Relaxed structures from a DFT study of the aqueous equilibrium [Zr(OH)2(H2O)6]²⁺ + C2H2O4 ⇌ [Zr(C2O4)(H2O)6]²⁺ + 2 H2O; ligand, in any protonation state: oxalate

They can include metastable forms and fragments. Learned potentials proposed many of the starting structures.

A dissolved species (2 C, 12 H, 10 O and 1 Zr atoms, charge +2, singlet), relaxed in B3LYP-D4 in a continuum of water:
25
pbc="F F F"
Zr 0.093 0.073 -0.127
O -1.093 0.824 1.44
C -1.399 0.109 2.484
O -2.07 0.479 3.43
C -0.795 -1.323 2.4
O -0.109 -1.496 1.313
O -0.973 -2.152 3.276
O -1.502 -1.229 -0.982
O 0.883 2.204 -0.085
O 0.88 0.465 -2.203
O -1.45 1.451 -1.118
O 1.244 -1.751 -0.892
O 1.997 0.185 1.043
H -1.426 -2.195 -0.892
H -1.912 -1.049 -1.846
H 1.152 2.584 0.769
H 0.275 2.846 -0.493
H 0.804 1.337 -2.626
H 0.841 -0.204 -2.907
H -1.667 1.33 -2.058
H -2.291 1.573 -0.645
H 2.165 -1.619 -1.174
H 1.251 -2.495 -0.265
H 2.764 0.692 0.726
H 2.339 -0.638 1.433

A dissolved species (2 C, 14 H, 11 O and 1 Zr atoms, charge +2, singlet), relaxed in B3LYP-D4 in a continuum of water:
28
pbc="F F F"
Zr 0.03 -0.086 -0.053
O -0.352 1.703 1.067
C -1.129 1.705 2.101
O -1.43 2.684 2.768
C -1.67 0.286 2.44
O -1.247 -0.613 1.614
O -2.41 0.092 3.394
O -0.062 1.484 -1.735
O -0.096 -2.359 0.252
O -0.662 -1.095 -2.039
O 1.395 -0.602 1.707
O -2.193 0.449 -0.523
O 1.959 1.275 0.078
O 1.816 -1.08 -1.13
H 0.083 2.406 -1.46
H 0.536 1.33 -2.487
H -0.887 -2.676 0.719
H 0.1 -2.992 -0.458
H -0.066 -1.726 -2.475
H -1.06 -0.56 -2.745
H 2.336 -0.378 1.608
H 1.346 -1.509 2.052
H -2.843 -0.26 -0.382
H -2.392 0.838 -1.391
H 2.446 1.422 -0.749
H 1.734 2.156 0.424
H 2.087 -0.684 -1.976
H 2.633 -1.209 -0.619

A dissolved species (2 C, 10 H, 9 O and 1 Zr atoms, charge +2, singlet), relaxed in B3LYP-D4 in a continuum of water:
22
pbc="F F F"
Zr 0.086 -0.013 0.086
O 0.023 1.003 -1.739
C -0.812 0.658 -2.683
O -0.931 1.2 -3.763
C -1.672 -0.571 -2.263
O -1.381 -0.97 -1.053
O -2.502 -1.068 -2.997
O -0.556 1.968 0.767
O 1.154 -0.029 2.082
O 2.176 0.568 -0.308
O 0.94 -2.033 0
O -1.466 -0.644 1.535
H -0.67 2.206 1.704
H -0.364 2.78 0.266
H 1.424 0.806 2.5
H 0.896 -0.639 2.795
H 2.498 0.775 -1.203
H 2.932 0.287 0.235
H 1.709 -2.311 0.528
H 0.393 -2.818 -0.178
H -2.375 -0.819 1.235
H -1.505 -0.335 2.456

A dissolved species (2 C, 12 H, 10 O and 1 Zr atoms, charge +2, singlet), relaxed in B3LYP-D4 in a continuum of water:
25
pbc="F F F"
Zr -0.051 0.062 -0.132
O 1.094 -1.514 0.67
C 1.241 -1.683 1.953
O 1.895 -2.56 2.486
C 0.464 -0.61 2.769
O -0.164 0.223 1.998
O 0.474 -0.592 3.988
O -0.641 -1.614 -1.555
O 1.71 -0.183 -1.573
O -0.748 1.1 -2.018
O -2.09 -0.712 0.359
O -1.194 1.98 0.396
O 1.526 1.565 0.311
H -1.025 -2.419 -1.166
H 0.02 -1.912 -2.203
H 2.279 -0.962 -1.448
H 1.607 -0.053 -2.531
H -0.645 2.059 -2.142
H -0.64 0.685 -2.891
H -2.772 -0.832 -0.325
H -2.532 -0.359 1.15
H -1.31 2.098 1.354
H -2.072 2.101 -0.004
H 2.176 1.82 -0.364
H 1.396 2.314 0.917

A dissolved species (2 C, 12 H, 10 O and 1 Zr atoms, charge +2, singlet), relaxed in B3LYP-D4 in a continuum of water:
25
pbc="F F F"
Zr 0.288 0.34 -0.099
O -0.164 -0.657 1.758
C -1.329 -1.049 2.136
O -1.634 -1.588 3.185
C -2.379 -0.745 1.043
O -1.993 -0.201 0.01
O -3.602 -1.086 1.298
O 1.951 0.842 -1.545
O -0.611 0.902 -2.124
O 0.018 -1.593 -1.259
O 2.047 -1.154 0.363
O -0.473 2.103 0.338
O 1.788 1.374 1.289
H -4.205 -0.86 0.559
H 1.746 1.46 -2.267
H 2.841 1.06 -1.222
H -1.437 1.414 -2.119
H -0.708 0.224 -2.815
H -0.856 -1.926 -1.524
H 0.539 -2.351 -0.946
H 2.947 -1.01 0.029
H 2.139 -1.414 1.295
H -1.351 2.4 0.055
H 1.701 2.341 1.326
H 2.737 1.174 1.235

A dissolved species (2 C, 10 H, 9 O and 1 Zr atoms, charge +2, singlet), relaxed in B3LYP-D4 in a continuum of water:
22
pbc="F F F"
Zr -0.247 0.197 -0.448
O 1.779 0.369 0.582
C 2.509 -0.628 0.584
O 3.68 -0.692 1.118
C 1.978 -1.901 -0.114
O 0.803 -1.681 -0.596
O 2.631 -2.925 -0.163
O 0.347 1.013 -2.056
O -1.182 -0.563 1.459
O -1.605 -1.297 -1.4
O -0.148 2.063 0.783
O -2.262 1.189 -0.743
H -2.286 2.074 -1.146
H 0.525 1.516 -2.86
H -1.733 -1.362 1.504
H -0.949 2.517 1.095
H -2.567 -1.171 -1.453
H -2.904 1.193 -0.013
H -1.424 -2.249 -1.334
H -1.43 0.007 2.206
H 0.539 2.174 1.462
H 3.945 0.156 1.535

A dissolved species with 12 outer waters (2 C, 36 H, 22 O and 1 Zr atoms, charge +2, singlet), relaxed in B3LYP-D4 in a continuum of water:
61
pbc="F F F"
Zr 0.033 -0.073 0.539
O 1.687 -1.274 1.282
C 1.945 -1.388 2.546
O 2.873 -2.018 3.032
C 0.93 -0.616 3.43
O 0.026 -0.014 2.733
O 1.021 -0.605 4.651
O -0.131 -2.043 -0.509
O 1.558 0.075 -1.154
O -1.166 0.453 -1.27
O -1.843 -1.057 1.168
O -1.271 1.696 1.016
O 1.445 1.606 0.888
H -1.021 -2.337 -0.834
H 0.561 -2.327 -1.149
H 1.743 -0.733 -1.7
H 1.406 0.811 -1.768
H -1.345 1.406 -1.458
H -1.013 -0.008 -2.142
H -2.375 -1.542 0.489
H -2.467 -0.592 1.804
H -1.347 2.079 1.909
H -1.376 2.413 0.338
H 2.42 1.362 0.857
H 1.302 2.196 1.69
O -3.688 -1.224 -3.098
H -4.176 -0.414 -2.884
H -2.81 -0.92 -3.423
O -0.689 -3.47 -3.444
H -1.36 -3.651 -2.765
H 0.151 -3.712 -3.023
O 2.067 -2.354 -2.116
H 2.913 -2.373 -1.613
H 2.27 -2.574 -3.037
O 3.953 -1.738 -0.22
H 3.153 -1.72 0.355
H 4.57 -2.345 0.217
O -3.44 0.157 2.902
H -4.211 0.568 2.481
H -2.906 0.905 3.246
O 4.02 0.955 0.813
H 4.138 0.076 0.391
H 4.536 1.57 0.27
O -1.423 2.009 3.795
H -1.562 2.218 4.731
H -0.883 1.187 3.757
O 1.088 3.176 2.986
H 0.204 2.965 3.352
H 1.043 4.11 2.732
O 1.3 3.532 -1.201
H 1.424 2.846 -0.509
H 1.766 3.191 -1.98
O -0.998 -0.774 -3.611
H -0.776 -1.741 -3.601
H -0.533 -0.387 -4.367
O -2.717 -2.511 -0.932
H -3.156 -3.368 -0.822
H -3.154 -2.059 -1.704
O -1.356 3.133 -1.209
H -1.939 3.837 -1.528
H -0.416 3.431 -1.33

A dissolved species with 12 outer waters (2 C, 36 H, 22 O and 1 Zr atoms, charge +2, singlet), relaxed in B3LYP-D4 in a continuum of water:
61
pbc="F F F"
Zr 0.202 -0.316 0.36
O 0.861 -2.199 1.157
C 0.791 -2.501 2.403
O 1.184 -3.554 2.9
C 0.135 -1.377 3.251
O -0.217 -0.368 2.526
O -0.014 -1.483 4.462
O -0.542 -1.915 -1.128
O 1.98 -0.907 -0.907
O -0.038 0.897 -1.46
O -1.998 -0.467 0.495
O -0.441 1.819 0.992
O 1.985 0.607 1.23
H -1.314 -2.449 -0.78
H 0.156 -2.583 -1.352
H 2.033 -1.848 -1.207
H 2.252 -0.323 -1.66
H -0.183 1.888 -1.569
H -0.405 0.47 -2.272
H -2.545 -0.21 -0.301
H -2.429 -0.057 1.296
H -0.534 1.88 1.957
H -1.303 2.145 0.6
H 2.586 1.135 0.613
H 1.875 1.142 2.066
O -2.628 2.716 -0.248
H -3.358 3.137 0.231
H -3.021 1.966 -0.753
O -2.56 -3.32 -0.089
H -2.952 -2.595 0.426
H -3.257 -3.592 -0.708
O 1.615 -3.499 -1.516
H 1.795 -4.117 -0.758
H 1.85 -3.97 -2.329
O 1.332 3.902 0.198
H 1.397 4.651 0.81
H 0.779 3.229 0.65
O -3.357 0.417 -1.616
H -4.258 0.104 -1.787
H -2.811 0.139 -2.387
O 2.823 0.834 -2.798
H 2.13 1.201 -3.371
H 3.551 0.593 -3.393
O 1.684 1.939 3.524
H 1.453 2.874 3.406
H 0.892 1.537 3.917
O -0.478 3.457 -1.85
H 0.168 3.849 -1.222
H -1.327 3.466 -1.36
O 3.395 2.14 -0.367
H 3.234 1.793 -1.27
H 2.773 2.894 -0.259
O 2.016 -5.112 0.646
H 2.936 -5.388 0.777
H 1.783 -4.608 1.458
O -2.884 0.505 2.817
H -3.037 1.463 2.823
H -1.96 0.394 3.116
O -1.4 -0.475 -3.324
H -1.256 -0.683 -4.259
H -1.141 -1.267 -2.807
